Relaxed structures: In0.0625Al0.875Ga0.0625Sb/Al0.0625Ga0.9375Sb on GaSb(001)

Each layer is strained to the substrate's lattice, and an alloy is one quasirandom cell.

Bulk In0.0625Al0.875Ga0.0625Sb, strained in its (001) plane (14 Al, 1 Ga, 1 In and 16 Sb atoms), relaxed in r2SCAN+rVV10:
32
Lattice="8.6394 0 0 0 8.6394 0 0 0 12.5124" pbc="T T T"
Al 0.002 4.323 0.783
Al 4.319 4.323 0.785
Al 0.002 8.636 0.786
Al 4.318 8.637 0.787
Sb 6.479 0.001 2.345
Sb 2.171 4.321 2.333
Sb 6.47 4.32 2.326
Sb 2.16 8.629 2.353
Al 2.176 2.168 3.893
Al 6.463 2.171 3.89
Ga 2.179 6.462 3.887
Al 6.465 6.469 3.887
Sb -0.001 2.244 5.4
Sb 0.009 6.399 5.392
Sb 4.32 2.159 5.477
Sb 4.314 6.479 5.467
Al 0.003 4.323 7.035
Al 4.317 4.322 7.035
In 0.002 8.638 7.035
Al 4.316 8.637 7.034
Sb 2.16 4.321 8.601
Sb 6.48 4.323 8.597
Sb 2.242 0.001 8.678
Sb 6.396 0 8.673
Al 2.17 2.178 10.188
Al 6.468 2.178 10.187
Al 2.17 6.464 10.187
Al 6.468 6.464 10.186
Sb 0.001 2.16 11.735
Sb -0.001 6.48 11.732
Sb 4.319 6.47 11.75
Sb 4.317 2.17 11.754

A superlattice of the two layers (23 Al, 24 Ga, 1 In and 48 Sb atoms), relaxed in r2SCAN:
96
Lattice="8.6394 0 0 0 8.6394 0 0 0 37.1172" pbc="T T T"
Al 0.002 4.322 0.801
Al 4.319 4.323 0.771
Al 0.002 8.635 0.811
Al 4.317 8.636 0.804
Sb 2.179 4.32 2.337
Sb 6.462 4.319 2.33
Sb 6.477 0 2.362
Sb 2.163 8.629 2.371
Al 2.18 2.17 3.905
Al 6.46 2.174 3.901
Ga 2.183 6.459 3.899
Al 6.462 6.465 3.897
Sb 0 2.246 5.408
Sb 0.009 6.396 5.401
Sb 4.32 2.16 5.49
Sb 4.316 6.477 5.481
Al 0.003 4.323 7.046
Al 4.317 4.321 7.048
In 0.002 8.638 7.045
Al 4.316 8.637 7.047
Sb 2.16 4.32 8.611
Sb 6.48 4.322 8.608
Sb 2.243 0.001 8.691
Sb 6.395 -0.001 8.687
Al 2.173 2.18 10.2
Al 6.466 2.179 10.199
Al 2.173 6.462 10.199
Al 6.466 6.462 10.198
Sb 0.001 2.163 11.741
Sb 0 6.478 11.738
Sb 4.318 2.177 11.771
Sb 4.32 6.463 11.767
Al 0.002 4.323 13.304
Al 4.318 4.323 13.331
Al 0.002 8.637 13.298
Al 4.318 8.637 13.305
Sb 6.482 0.001 14.855
Sb 2.155 4.323 14.871
Sb 6.485 4.319 14.864
Sb 2.158 8.631 14.864
Al 2.159 2.158 16.417
Al 6.48 2.16 16.414
Ga 2.163 6.475 16.415
Al 6.482 6.48 16.41
Sb 0 2.164 17.964
Sb 4.32 2.158 17.967
Sb 0.009 6.476 17.955
Sb 4.315 6.481 17.959
Ga 0.003 4.323 19.498
Ga 4.317 4.322 19.498
Al 0.003 8.638 19.5
Ga 4.316 8.637 19.503
Sb 2.167 0 21.044
Sb 2.16 4.32 21.034
Sb 6.479 4.323 21.029
Sb 6.472 8.636 21.038
Ga 2.163 2.163 22.57
Ga 6.476 2.162 22.565
Ga 2.163 6.478 22.57
Ga 6.476 6.477 22.57
Sb 4.32 2.162 24.101
Sb 8.638 2.16 24.098
Sb 0 6.48 24.1
Sb 4.32 6.478 24.103
Ga 0 0 25.633
Ga 4.32 0 25.633
Ga -0.001 4.319 25.632
Ga 4.32 4.32 25.631
Sb 2.16 0 27.167
Sb 6.479 0 27.167
Sb 2.163 4.32 27.161
Sb 6.476 4.32 27.162
Ga 2.163 2.164 28.695
Ga 6.475 2.164 28.695
Ga 2.163 6.476 28.696
Ga 6.475 6.476 28.696
Sb -0.001 2.17 30.221
Sb 4.319 2.161 30.234
Sb -0.001 6.47 30.221
Sb 4.32 6.479 30.235
Al -0.001 0.001 31.756
Ga 4.32 0.001 31.77
Ga -0.001 4.32 31.764
Ga 4.32 4.319 31.77
Sb 2.163 0.001 33.298
Sb 6.476 0.001 33.3
Sb 2.158 4.32 33.298
Sb 6.481 4.318 33.3
Ga 2.16 2.159 34.829
Ga 6.48 2.158 34.834
Ga 2.159 6.481 34.827
Ga 6.48 6.481 34.828
Sb 0.004 2.157 36.372
Sb 4.316 2.153 36.362
Sb 0 6.482 36.366
Sb 4.319 6.486 36.356
